Relaxed structures from a DFT study of Al(CH3)I2 adsorbed on Cu(111)

They can include metastable forms and reference structures, such as a clean host or a free molecule. Learned potentials proposed many of the starting structures, and made any amorphous part.

A slab (AlCCu64H3I2), relaxed in rev-vdW-DF2 with the first 32 atoms held:
71
Lattice="10.2041 0 0 -5.102 8.837 0 0 0 25" pbc="T T F"
Cu 1.276 0.736 6
Cu 3.826 0.736 6
Cu 6.378 0.736 6
Cu 8.929 0.736 6
Cu 0 2.946 6
Cu 2.551 2.946 6
Cu 5.102 2.946 6
Cu 7.653 2.946 6
Cu -1.276 5.155 6
Cu 1.275 5.155 6
Cu 3.826 5.155 6
Cu 6.378 5.155 6
Cu -2.551 7.364 6
Cu 0 7.364 6
Cu 2.551 7.364 6
Cu 5.102 7.364 6
Cu 0 0 8.083
Cu 2.551 0 8.083
Cu 5.102 0 8.083
Cu 7.653 0 8.083
Cu -1.276 2.209 8.083
Cu 1.275 2.209 8.083
Cu 3.826 2.209 8.083
Cu 6.378 2.209 8.083
Cu -2.551 4.418 8.083
Cu 0 4.418 8.083
Cu 2.551 4.418 8.083
Cu 5.102 4.418 8.083
Cu -3.827 6.628 8.083
Cu -1.276 6.628 8.083
Cu 1.276 6.628 8.083
Cu 3.826 6.628 8.083
Cu 2.524 1.494 10.147
Cu 5.072 1.499 10.143
Cu 7.624 1.488 10.149
Cu 3.799 3.7 10.14
Cu 6.36 3.704 10.131
Cu 2.526 5.906 10.142
Cu 5.075 5.901 10.148
Cu 1.244 8.119 10.143
Cu -0.039 1.496 10.16
Cu -1.309 3.705 10.176
Cu 1.231 3.694 10.168
Cu -2.588 5.908 10.162
Cu -0.035 5.911 10.156
Cu -3.849 8.112 10.159
Cu -1.317 8.111 10.16
Cu 3.79 8.135 10.158
Cu 6.314 0.743 12.197
Cu 8.888 0.725 12.243
Cu 1.256 0.761 12.191
Cu 3.79 0.777 12.208
Cu 2.525 2.971 12.21
Cu 5.054 2.973 12.219
Cu 7.586 2.957 12.199
Cu -1.289 5.208 12.218
Cu 1.252 5.184 12.209
Cu 3.775 5.178 12.234
Cu 6.303 5.168 12.227
Cu -2.592 7.415 12.249
Cu -0.026 7.406 12.2
Cu 2.504 7.377 12.206
Cu 5.048 7.382 12.187
Cu -0.013 2.981 12.253
Al 6.313 3.653 14.267
I 8.888 2.177 14.598
I -2.526 6.125 14.676
H 5.186 2.203 16.033
C 5.498 3.258 16.003
H 4.601 3.884 16.129
H 6.183 3.449 16.841

A slab (AlCCu64H3I2), relaxed in rev-vdW-DF2 with the first 32 atoms held:
71
Lattice="10.2041 0 0 -5.102 8.837 0 0 0 25" pbc="T T F"
Cu 1.276 0.736 6
Cu 3.826 0.736 6
Cu 6.378 0.736 6
Cu 8.929 0.736 6
Cu 0 2.946 6
Cu 2.551 2.946 6
Cu 5.102 2.946 6
Cu 7.653 2.946 6
Cu -1.276 5.155 6
Cu 1.275 5.155 6
Cu 3.826 5.155 6
Cu 6.378 5.155 6
Cu -2.551 7.364 6
Cu 0 7.364 6
Cu 2.551 7.364 6
Cu 5.102 7.364 6
Cu 0 0 8.083
Cu 2.551 0 8.083
Cu 5.102 0 8.083
Cu 7.653 0 8.083
Cu -1.276 2.209 8.083
Cu 1.275 2.209 8.083
Cu 3.826 2.209 8.083
Cu 6.378 2.209 8.083
Cu -2.551 4.418 8.083
Cu 0 4.418 8.083
Cu 2.551 4.418 8.083
Cu 5.102 4.418 8.083
Cu -3.827 6.628 8.083
Cu -1.276 6.628 8.083
Cu 1.276 6.628 8.083
Cu 3.826 6.628 8.083
Cu -0.036 1.489 10.148
Cu 2.517 1.495 10.142
Cu 5.072 1.494 10.147
Cu 1.231 3.7 10.13
Cu 3.795 3.703 10.142
Cu 2.518 5.904 10.148
Cu 5.066 5.906 10.138
Cu -3.863 8.117 10.139
Cu 7.633 1.493 10.163
Cu -1.303 3.705 10.181
Cu 6.357 3.69 10.168
Cu -2.575 5.905 10.158
Cu -0.026 5.907 10.168
Cu -1.297 8.11 10.165
Cu 1.239 8.108 10.166
Cu 3.795 8.134 10.155
Cu 1.26 0.739 12.194
Cu 8.889 0.724 12.243
Cu 3.782 0.776 12.214
Cu 6.322 0.762 12.191
Cu -0.016 2.954 12.205
Cu 2.513 2.974 12.218
Cu 5.05 2.969 12.216
Cu -1.34 5.204 12.233
Cu 1.271 5.167 12.219
Cu 3.799 5.176 12.223
Cu 6.321 5.181 12.211
Cu -2.612 7.399 12.201
Cu 2.525 7.381 12.188
Cu 5.065 7.375 12.206
Cu 7.592 2.977 12.251
Cu -0.037 7.409 12.257
Al 1.242 3.668 14.275
I 8.962 2.14 14.624
I -0.111 6.134 14.704
H 2.484 2.275 16.007
C 2.135 3.319 15.981
H 3.015 3.976 16.069
H 1.477 3.494 16.844

A slab (AlCCu64H3I2), relaxed in rev-vdW-DF2 with the first 32 atoms held:
71
Lattice="10.2041 0 0 -5.102 8.837 0 0 0 25" pbc="T T F"
Cu 1.276 0.736 6
Cu 3.826 0.736 6
Cu 6.378 0.736 6
Cu 8.929 0.736 6
Cu 0 2.946 6
Cu 2.551 2.946 6
Cu 5.102 2.946 6
Cu 7.653 2.946 6
Cu -1.276 5.155 6
Cu 1.275 5.155 6
Cu 3.826 5.155 6
Cu 6.378 5.155 6
Cu -2.551 7.364 6
Cu 0 7.364 6
Cu 2.551 7.364 6
Cu 5.102 7.364 6
Cu 0 0 8.083
Cu 2.551 0 8.083
Cu 5.102 0 8.083
Cu 7.653 0 8.083
Cu -1.276 2.209 8.083
Cu 1.275 2.209 8.083
Cu 3.826 2.209 8.083
Cu 6.378 2.209 8.083
Cu -2.551 4.418 8.083
Cu 0 4.418 8.083
Cu 2.551 4.418 8.083
Cu 5.102 4.418 8.083
Cu -3.827 6.628 8.083
Cu -1.276 6.628 8.083
Cu 1.276 6.628 8.083
Cu 3.826 6.628 8.083
Cu -0.027 1.494 10.147
Cu 2.521 1.498 10.143
Cu 5.073 1.488 10.149
Cu 1.248 3.7 10.14
Cu 3.808 3.704 10.13
Cu -0.025 5.906 10.142
Cu 2.524 5.901 10.149
Cu -1.308 8.119 10.143
Cu 7.614 1.495 10.16
Cu -1.321 3.693 10.168
Cu 6.343 3.705 10.176
Cu -2.587 5.911 10.156
Cu 5.065 5.908 10.162
Cu -3.869 8.111 10.16
Cu 1.239 8.134 10.158
Cu 3.803 8.111 10.159
Cu 3.762 0.743 12.197
Cu 6.337 0.725 12.243
Cu 1.238 0.776 12.208
Cu 8.909 0.76 12.191
Cu -0.027 2.97 12.21
Cu 2.502 2.973 12.218
Cu 5.034 2.957 12.199
Cu -1.3 5.184 12.209
Cu 1.223 5.177 12.234
Cu 3.751 5.167 12.228
Cu 6.364 5.208 12.218
Cu -2.577 7.405 12.201
Cu -0.048 7.377 12.206
Cu 2.496 7.382 12.187
Cu 5.061 7.414 12.25
Cu 7.639 2.981 12.253
Al 3.761 3.65 14.267
I 6.334 2.176 14.601
I 5.121 6.122 14.678
H 2.62 2.198 16.023
C 2.935 3.253 15.996
H 2.038 3.88 16.119
H 3.614 3.44 16.84
